Relaxed structures from a DFT study of C on Al's site next to Mg on Al's site in Al2O3 (R-3c)

They can include metastable forms, forms that only their symmetry keeps from distorting, and reference structures, such as a clean host or a free molecule. Many lattices were held, and may come from another functional. Learned potentials proposed many of the starting structures, and made any amorphous part.

A supercell with the defect (30 Al, 1 C, 1 Mg and 48 O atoms), relaxed in r2SCAN:
80
Lattice="4.7596 8.2438 0 9.5191 0 0 4.7596 -2.7479 -8.6642" pbc="T T T"
Al 9.524 0.005 -8.439
Al 14.267 -0.012 -8.434
Al 11.907 4.127 -8.445
Al 16.65 4.108 -8.422
O 5.585 -1.398 -7.706
O 7.91 -0.025 -7.707
O 12.687 5.536 -7.694
O 12.602 -0.122 -7.575
O 10.256 1.512 -7.574
O 12.83 2.739 -7.609
O 8.084 2.774 -7.567
O 15.023 3.959 -7.565
O 17.327 5.597 -7.599
O 10.398 -1.377 -7.539
O 15.024 1.433 -7.526
O 10.264 4.048 -7.545
Al 7.223 1.33 -6.817
Al 14.219 5.436 -6.83
Al 9.474 5.571 -6.846
Al 11.904 1.389 -6.742
Al 11.869 -1.38 -6.257
Al 14.283 2.712 -6.261
Al 9.536 2.774 -6.255
O 4.013 -1.609 -5.458
C 7.198 -1.399 -5.43
O 8.512 -1.425 -5.379
O 6.593 -0.278 -5.447
O 11.136 0.106 -5.408
O 8.584 1.371 -5.402
O 13.286 1.44 -5.444
O 6.427 2.533 -5.399
O 11.158 2.68 -5.404
O 8.838 4.246 -5.399
O 13.564 4.245 -5.409
O 15.658 5.504 -5.41
O 11.288 5.734 -5.386
Mg 4.744 -0.019 -4.622
Al 7.145 4.115 -4.59
Al 9.531 0.073 -4.512
Al 11.961 4.077 -4.514
Al 11.931 1.358 -4.085
Al 7.186 1.45 -3.989
Al 14.32 5.416 -4.026
Al 9.422 5.528 -4.027
O 5.707 4.065 -3.253
O 10.462 4.168 -3.294
O 14.963 6.977 -3.288
O 3.259 0 -3.211
O 8.051 0.012 -3.237
O 5.555 1.265 -3.225
O 10.25 1.277 -3.25
O 7.914 2.913 -3.245
O 12.641 2.86 -3.241
O 7.802 5.392 -3.249
O 12.666 5.381 -3.224
O 10.266 6.914 -3.2
Al 4.772 2.704 -2.382
Al 9.562 2.773 -2.394
Al 7.111 6.901 -2.39
Al 11.89 6.859 -2.358
Al 4.738 -0.013 -1.959
Al 9.517 0.023 -1.882
Al 7.142 4.128 -1.907
Al 11.93 4.104 -1.883
O 1.635 -0.125 -1.09
O 6.392 -0.133 -1.068
O 4.049 1.487 -1.1
O 8.742 1.504 -1.125
O 6.234 2.754 -1.062
O 10.97 2.754 -1.107
O 4.078 4.038 -1.118
O 8.802 4.018 -1.085
O 6.395 5.61 -1.088
O 8.602 6.829 -1.123
O 13.357 6.879 -1.069
O 11.192 5.579 -1.046
Al 7.122 1.364 -0.241
Al 4.768 5.502 -0.231
Al 9.513 5.494 -0.244
Al 2.386 1.372 -0.074

A supercell with the defect (30 Al, 1 C, 1 Mg and 48 O atoms), relaxed in HSE06:
80
Lattice="4.7596 8.2438 0 9.5191 0 0 4.7596 -2.7479 -8.6642" pbc="T T T"
Al 9.525 0.006 -8.438
Al 14.266 -0.012 -8.434
Al 11.907 4.127 -8.445
Al 16.65 4.107 -8.422
O 5.584 -1.397 -7.709
O 7.911 -0.024 -7.71
O 12.687 5.536 -7.697
O 12.602 -0.122 -7.575
O 10.256 1.513 -7.573
O 12.83 2.739 -7.61
O 8.085 2.774 -7.568
O 15.023 3.958 -7.566
O 17.326 5.597 -7.6
O 10.398 -1.378 -7.539
O 15.024 1.433 -7.526
O 10.263 4.049 -7.545
Al 7.225 1.331 -6.82
Al 14.218 5.435 -6.834
Al 9.472 5.572 -6.849
Al 11.905 1.39 -6.743
Al 11.867 -1.38 -6.257
Al 14.283 2.712 -6.261
Al 9.537 2.775 -6.253
O 4.012 -1.613 -5.46
C 7.2 -1.4 -5.424
O 8.506 -1.426 -5.377
O 6.598 -0.283 -5.444
O 11.136 0.106 -5.407
O 8.584 1.37 -5.402
O 13.284 1.442 -5.445
O 6.428 2.532 -5.4
O 11.159 2.681 -5.404
O 8.837 4.245 -5.399
O 13.565 4.245 -5.409
O 15.657 5.503 -5.411
O 11.293 5.739 -5.383
Mg 4.744 -0.02 -4.626
Al 7.145 4.114 -4.592
Al 9.53 0.074 -4.511
Al 11.962 4.077 -4.514
Al 11.931 1.358 -4.084
Al 7.186 1.451 -3.986
Al 14.321 5.416 -4.024
Al 9.421 5.527 -4.025
O 5.708 4.065 -3.253
O 10.463 4.169 -3.295
O 14.962 6.977 -3.289
O 3.259 0 -3.212
O 8.051 0.014 -3.236
O 5.556 1.265 -3.225
O 10.25 1.277 -3.25
O 7.915 2.914 -3.244
O 12.641 2.86 -3.241
O 7.801 5.392 -3.25
O 12.667 5.38 -3.223
O 10.265 6.912 -3.199
Al 4.772 2.703 -2.383
Al 9.563 2.774 -2.395
Al 7.11 6.902 -2.392
Al 11.889 6.859 -2.359
Al 4.738 -0.013 -1.958
Al 9.516 0.024 -1.879
Al 7.142 4.128 -1.906
Al 11.931 4.104 -1.88
O 1.634 -0.126 -1.092
O 6.392 -0.134 -1.069
O 4.05 1.487 -1.101
O 8.742 1.504 -1.126
O 6.234 2.754 -1.062
O 10.969 2.755 -1.107
O 4.079 4.038 -1.118
O 8.801 4.018 -1.085
O 6.395 5.61 -1.088
O 8.601 6.828 -1.124
O 13.356 6.879 -1.069
O 11.192 5.579 -1.046
Al 7.122 1.363 -0.242
Al 4.768 5.502 -0.232
Al 9.512 5.495 -0.246
Al 2.386 1.372 -0.073

A supercell with the defect (30 Al, 1 C, 1 Mg and 48 O atoms), relaxed in PBEsol:
80
Lattice="4.7596 8.2438 0 9.5191 0 0 4.7596 -2.7479 -8.6642" pbc="T T T"
Al 9.524 0.006 -8.437
Al 14.266 -0.013 -8.433
Al 11.908 4.126 -8.443
Al 16.651 4.108 -8.419
O 5.59 -1.397 -7.7
O 7.909 -0.03 -7.702
O 12.682 5.54 -7.687
O 12.602 -0.122 -7.575
O 10.254 1.512 -7.574
O 12.831 2.739 -7.609
O 8.085 2.774 -7.565
O 15.023 3.958 -7.563
O 17.327 5.599 -7.596
O 10.401 -1.376 -7.539
O 15.021 1.434 -7.526
O 10.265 4.044 -7.544
Al 7.219 1.328 -6.816
Al 14.218 5.44 -6.829
Al 9.48 5.569 -6.841
Al 11.904 1.389 -6.744
Al 11.872 -1.38 -6.255
Al 14.281 2.715 -6.259
Al 9.535 2.77 -6.253
O 4.013 -1.608 -5.454
C 7.198 -1.399 -5.434
O 8.515 -1.428 -5.383
O 6.594 -0.272 -5.45
O 11.138 0.107 -5.409
O 8.583 1.37 -5.401
O 13.285 1.441 -5.442
O 6.428 2.53 -5.402
O 11.158 2.676 -5.403
O 8.842 4.249 -5.401
O 13.564 4.247 -5.409
O 15.656 5.505 -5.412
O 11.282 5.733 -5.389
Mg 4.747 -0.016 -4.629
Al 7.145 4.115 -4.597
Al 9.531 0.069 -4.516
Al 11.957 4.079 -4.518
Al 11.93 1.358 -4.083
Al 7.187 1.447 -3.988
Al 14.318 5.416 -4.024
Al 9.424 5.53 -4.026
O 5.708 4.062 -3.256
O 10.464 4.169 -3.294
O 7.798 5.391 -3.252
O 14.962 6.978 -3.287
O 3.262 0 -3.213
O 8.052 0.009 -3.238
O 5.554 1.261 -3.226
O 10.25 1.275 -3.248
O 7.916 2.916 -3.248
O 12.639 2.861 -3.239
O 12.664 5.381 -3.225
O 10.267 6.917 -3.202
Al 4.772 2.704 -2.385
Al 9.562 2.773 -2.397
Al 7.111 6.901 -2.394
Al 11.891 6.859 -2.361
Al 4.738 -0.013 -1.957
Al 9.518 0.024 -1.879
Al 7.142 4.128 -1.907
Al 11.93 4.103 -1.88
O 1.638 -0.123 -1.089
O 6.391 -0.135 -1.067
O 4.046 1.487 -1.099
O 8.74 1.506 -1.127
O 6.232 2.754 -1.063
O 10.97 2.75 -1.104
O 4.081 4.037 -1.119
O 8.803 4.017 -1.087
O 6.395 5.611 -1.09
O 8.602 6.827 -1.124
O 13.356 6.88 -1.068
O 11.194 5.579 -1.045
Al 7.12 1.363 -0.241
Al 4.768 5.503 -0.232
Al 9.515 5.493 -0.244
Al 2.386 1.372 -0.077

A supercell with the defect (30 Al, 1 C, 1 Mg and 48 O atoms), relaxed in RPBE:
80
Lattice="4.7596 8.2438 0 9.5191 0 0 4.7596 -2.7479 -8.6642" pbc="T T T"
Al 9.524 0.006 -8.436
Al 14.267 -0.014 -8.431
Al 11.908 4.127 -8.443
Al 16.651 4.108 -8.419
O 5.59 -1.395 -7.696
O 7.911 -0.029 -7.7
O 12.682 5.539 -7.685
O 12.605 -0.119 -7.574
O 10.257 1.508 -7.573
O 12.827 2.739 -7.609
O 8.081 2.774 -7.564
O 15.025 3.962 -7.562
O 17.33 5.595 -7.594
O 10.397 -1.375 -7.538
O 15.023 1.429 -7.524
O 10.268 4.048 -7.542
Al 7.22 1.327 -6.815
Al 14.218 5.441 -6.828
Al 9.481 5.569 -6.839
Al 11.905 1.389 -6.743
Al 11.873 -1.38 -6.254
Al 14.282 2.716 -6.259
Al 9.535 2.77 -6.253
O 4.011 -1.604 -5.453
O 6.59 -0.27 -5.456
C 7.196 -1.398 -5.44
O 8.517 -1.426 -5.392
O 11.136 0.103 -5.409
O 8.587 1.37 -5.401
O 13.29 1.441 -5.441
O 6.426 2.534 -5.401
O 11.156 2.681 -5.403
O 8.84 4.246 -5.401
O 13.561 4.243 -5.409
O 15.66 5.503 -5.412
O 11.279 5.729 -5.399
Mg 4.748 -0.015 -4.63
Al 7.145 4.114 -4.599
Al 9.531 0.068 -4.516
Al 11.957 4.078 -4.517
Al 11.93 1.358 -4.083
Al 7.188 1.449 -3.988
Al 14.319 5.415 -4.024
Al 9.422 5.53 -4.025
O 5.705 4.06 -3.255
O 10.46 4.169 -3.294
O 7.799 5.395 -3.251
O 14.963 6.975 -3.288
O 3.259 -0.001 -3.214
O 8.047 0.009 -3.238
O 5.556 1.263 -3.228
O 10.252 1.279 -3.249
O 7.919 2.913 -3.248
O 12.641 2.857 -3.239
O 12.666 5.384 -3.226
O 10.268 6.913 -3.203
Al 4.772 2.702 -2.384
Al 9.563 2.774 -2.396
Al 7.11 6.902 -2.393
Al 11.89 6.859 -2.361
Al 4.738 -0.014 -1.957
Al 9.517 0.025 -1.879
Al 7.143 4.128 -1.907
Al 11.931 4.103 -1.879
O 1.636 -0.119 -1.089
O 6.388 -0.132 -1.066
O 4.043 1.483 -1.099
O 8.739 1.502 -1.126
O 10.974 2.749 -1.104
O 6.237 2.754 -1.062
O 4.079 4.041 -1.119
O 8.801 4.02 -1.086
O 6.393 5.609 -1.09
O 8.606 6.828 -1.123
O 13.36 6.88 -1.068
O 11.192 5.574 -1.044
Al 7.121 1.362 -0.24
Al 4.768 5.503 -0.231
Al 9.515 5.493 -0.243
Al 2.386 1.372 -0.076
